Relaxed structures: In0.1875Al0.25Ga0.5625P/Al0.125Ga0.875P on Al0.5625Ga0.4375P(001)

Each layer is strained to the substrate's lattice, and an alloy is one quasirandom cell.

Bulk In0.1875Al0.25Ga0.5625P, strained in its (001) plane (4 Al, 9 Ga, 3 In and 16 P atoms), relaxed in r2SCAN+rVV10:
32
Lattice="7.7089 0 0 0 7.7089 0 0 0 11.19" pbc="T T T"
Al 3.872 0.015 0.683
In 7.687 0.009 0.679
Ga 3.867 3.837 0.668
Ga 7.693 3.834 0.659
P 1.934 3.765 1.985
P 2.022 0.1 2.1
P 5.768 3.853 2.068
P 5.681 7.704 2.192
Ga 1.961 1.969 3.495
Al 5.753 1.961 3.495
In 1.962 5.75 3.5
Al 5.746 5.744 3.504
P 0.004 2.024 4.808
P 3.856 1.944 4.921
P 7.613 5.683 4.899
P 3.949 5.778 5.014
Ga 3.867 0.025 6.334
In 7.698 0.022 6.315
Ga 3.866 3.839 6.322
Ga 7.698 3.832 6.315
P 5.771 3.84 7.69
P 1.939 3.852 7.673
P 2.016 0.002 7.78
P 5.691 0.01 7.801
Ga 1.961 1.96 9.089
Ga 5.752 1.96 9.088
Ga 1.96 5.749 9.091
Al 5.75 5.746 9.092
P 7.699 2.012 10.381
P 0 5.687 10.402
P 3.869 1.937 10.487
P 3.856 5.771 10.512

Bulk Al0.125Ga0.875P, strained in its (001) plane (Al0.125Ga0.875P), relaxed in r2SCAN+rVV10:
{"group": "C2", "cell": {"a": 10.902, "b": 10.902, "c": 10.856, "beta": 90.0}, "sites": [["Al", "4c", 0.1251, 0.8748, 0.8749], ["Ga", "4c", 0.1248, 0.3751, 0.8748], ["Ga", "4c", 0.1248, 0.3749, 0.3752], ["Ga", "4c", 0.1249, 0.1252, 0.6248], ["Ga", "4c", 0.125, 0.6248, 0.1251], ["Ga", "4c", 0.1251, 0.1252, 0.1253], ["Ga", "4c", 0.1251, 0.6248, 0.6248], ["Ga", "4c", 0.1252, 0.8751, 0.3752], ["P", "2a", 0, 0.25, 0], ["P", "2a", 0, 0.7499, 0], ["P", "2b", 0, 0.2502, 0.5], ["P", "2b", 0, 0.75, 0.5], ["P", "4c", 0, 0, 0.2501], ["P", "4c", 0.0001, 0.4999, 0.2502], ["P", "4c", 0.2499, 0.2501, 0.2503], ["P", "4c", 0.2499, 0.4999, 0.4998], ["P", "4c", 0.2499, 0.25, 0.7499], ["P", "4c", 0.25, 0.5, 0.9999]]}

A superlattice of the two layers (11 Al, 32 Ga, 5 In and 48 P atoms), relaxed in r2SCAN:
96
Lattice="7.7089 0 0 0 7.7089 0 0 0 33.0691" pbc="T T T"
Al 3.873 0.017 0.721
In 7.679 0.016 0.722
Ga 3.87 3.832 0.676
Ga 7.687 3.833 0.7
P 1.941 3.767 2.005
P 2.021 0.103 2.13
P 5.758 3.851 2.096
P 5.675 7.706 2.23
Ga 1.964 1.974 3.518
Al 5.75 1.963 3.524
In 1.963 5.75 3.522
Al 5.741 5.742 3.53
P 0.005 2.026 4.829
P 3.855 1.945 4.946
P 7.612 5.681 4.918
P 3.946 5.778 5.037
In 7.698 0.021 6.334
Ga 3.865 3.839 6.342
Ga 7.697 3.832 6.334
Ga 3.866 0.024 6.355
P 5.77 3.842 7.705
P 1.939 3.852 7.689
P 2.017 0.001 7.8
P 5.689 0.009 7.82
Ga 1.963 1.961 9.105
Ga 5.75 1.963 9.101
Ga 1.963 5.746 9.106
Al 5.748 5.744 9.107
P 7.699 2.013 10.387
P 0 5.684 10.408
P 3.87 1.944 10.505
P 3.857 5.761 10.53
Al 3.872 0.014 11.872
In 7.687 0.007 11.867
Ga 3.869 3.835 11.894
Ga 7.695 3.832 11.851
P 1.917 3.765 13.197
P 2.023 0.101 13.281
P 5.791 3.853 13.278
P 5.68 7.703 13.371
Al 5.772 1.946 14.683
Ga 1.945 1.955 14.69
In 1.941 5.763 14.693
Al 5.768 5.757 14.694
P 0.002 1.931 16.043
P 3.861 1.954 16.074
P 7.612 5.78 16.136
P 3.951 5.762 16.167
Ga 3.873 0.023 17.45
Al 7.696 0.02 17.443
Ga 3.871 3.837 17.489
Ga 7.694 3.835 17.451
P 1.928 0.006 18.789
P 5.787 0.026 18.825
P 5.791 3.833 18.842
P 1.92 3.852 18.806
Ga 1.926 1.926 20.164
Al 5.783 1.925 20.204
Ga 1.928 5.787 20.154
Ga 5.785 5.786 20.161
P 0.01 1.927 21.536
P 3.845 1.929 21.534
P 0.004 5.786 21.519
P 3.853 5.783 21.516
Ga 0.005 3.861 22.881
Ga 3.849 3.86 22.881
Ga 0.005 7.706 22.882
Ga 3.85 7.706 22.881
P 5.784 0 24.23
P 1.928 3.859 24.239
P 5.781 3.857 24.233
P 1.926 7.706 24.236
Ga 1.924 1.926 25.588
Ga 5.783 1.927 25.588
Ga 1.925 5.784 25.588
Ga 5.784 5.784 25.588
P 3.853 1.918 26.939
P 0.003 5.784 26.946
P 3.851 5.791 26.932
P 0 1.925 26.952
Ga 0.003 3.86 28.302
Ga 3.85 3.859 28.266
Al 0.001 7.704 28.311
Ga 3.849 7.704 28.307
P 1.948 3.856 29.642
P 5.76 3.86 29.626
P 1.926 7.704 29.678
P 5.779 7.695 29.662
Ga 1.948 1.943 31.015
Al 5.763 1.94 30.977
Ga 1.946 5.762 31.025
Ga 5.761 5.759 31.016
P 7.689 2.016 32.299
P 7.704 5.691 32.341
P 3.878 1.915 32.38
P 3.856 5.786 32.421
